Relaxed surfaces of CoVO4 (Cmcm)

Miller indices refer to the conventional cell with roughly a = 5.5 Å, b = 8.1 Å, c = 5.8 Å. A slab's termination, or an adsorbate's site, needn't be the most stable one. Unless it was free, the lattice is the bulk crystal's, which may come from another functional.

A (011) slab with H added as an adsorbate (8 Co, 1 H, 32 O and 8 V atoms, net moment 13 μB), relaxed in r2SCAN+U with the first 16 atoms held:
49
Lattice="5.4507 0 0 0 9.9636 0 0 0 23.9303" pbc="T T F"
O 5.441 1.401 5.77
O -0.001 6.469 6.011
O 1.389 8.993 6.147
O 4.043 8.985 6.148
V 5.444 8.137 6.645
Co 2.718 9.778 7.138
Co 5.443 5.169 7.201
V 5.444 1.698 7.313
O 5.448 3.411 7.47
O 1.483 0.961 8.054
O 3.958 0.959 8.055
O 5.443 8.042 8.308
O 2.717 3.318 8.436
O 1.271 5.753 8.534
O 4.162 5.757 8.53
O 2.715 8.275 8.508
V 2.718 4.86 9.053
Co 2.724 1.671 9.395
Co 5.443 6.69 9.613
V 2.721 8.425 10.119
O 2.719 0.094 10.406
O 1.481 2.363 10.681
O 3.974 2.361 10.689
O 2.723 4.747 10.689
O 5.436 5.198 10.74
O 1.244 7.582 10.742
O 4.194 7.59 10.763
O 5.444 9.867 11.03
V 0.004 1.539 11.318
Co 2.724 3.258 11.841
Co 0.013 8.278 12.019
V 5.438 5.1 12.378
O 0.018 1.731 12.926
O 1.438 4.226 12.896
O 3.986 4.225 12.926
O 0.017 6.639 12.989
O 2.715 1.963 13.217
O 1.372 8.932 13.218
O 4.22 8.956 13.362
O 2.764 6.623 13.972
V 2.736 8.299 14.033
Co 2.694 4.831 14.223
Co 5.38 0.367 14.351
V 2.679 1.952 14.907
O 1.415 0.935 15.459
O 4.062 1.228 15.465
O 2.577 3.658 15.504
O 2.62 8.672 15.71
H 2.164 9.559 15.871

A (011) slab (8 Co, 32 O and 8 V atoms, net moment 12 μB), relaxed in r2SCAN+U with the first 16 atoms held:
48
Lattice="5.4507 0 0 0 9.9636 0 0 0 23.9303" pbc="T T F"
O 5.441 1.401 5.77
O -0.001 6.469 6.011
O 1.389 8.993 6.147
O 4.043 8.985 6.148
V 5.444 8.137 6.645
Co 2.718 9.778 7.138
Co 5.443 5.169 7.201
V 5.444 1.698 7.313
O 5.448 3.411 7.47
O 1.483 0.961 8.054
O 3.958 0.959 8.055
O 5.443 8.042 8.308
O 2.717 3.318 8.436
O 1.271 5.753 8.534
O 4.162 5.757 8.53
O 2.715 8.275 8.508
V 2.719 4.86 9.049
Co 2.716 1.668 9.389
Co 5.445 6.693 9.618
V 2.719 8.422 10.12
O 2.718 0.093 10.407
O 1.462 2.362 10.665
O 3.966 2.36 10.669
O 2.721 4.75 10.688
O 5.442 5.203 10.743
O 1.246 7.589 10.765
O 4.193 7.589 10.759
O 5.445 9.858 11.023
V 5.441 1.529 11.309
Co 2.716 3.258 11.812
Co 5.444 8.284 12.04
V 5.446 5.092 12.381
O 5.447 1.678 12.921
O 1.443 4.198 12.898
O 4.002 4.196 12.899
O 5.446 6.634 12.994
O 2.72 1.91 13.124
O 1.23 8.993 13.375
O 4.205 8.993 13.375
O 2.716 6.541 13.963
V 2.718 8.255 14.116
Co 2.723 4.781 14.23
Co 5.445 0.173 14.292
V 2.719 1.814 14.787
O 1.321 0.961 15.284
O 4.119 0.964 15.284
O 2.717 3.483 15.42
O 2.716 8.554 15.659
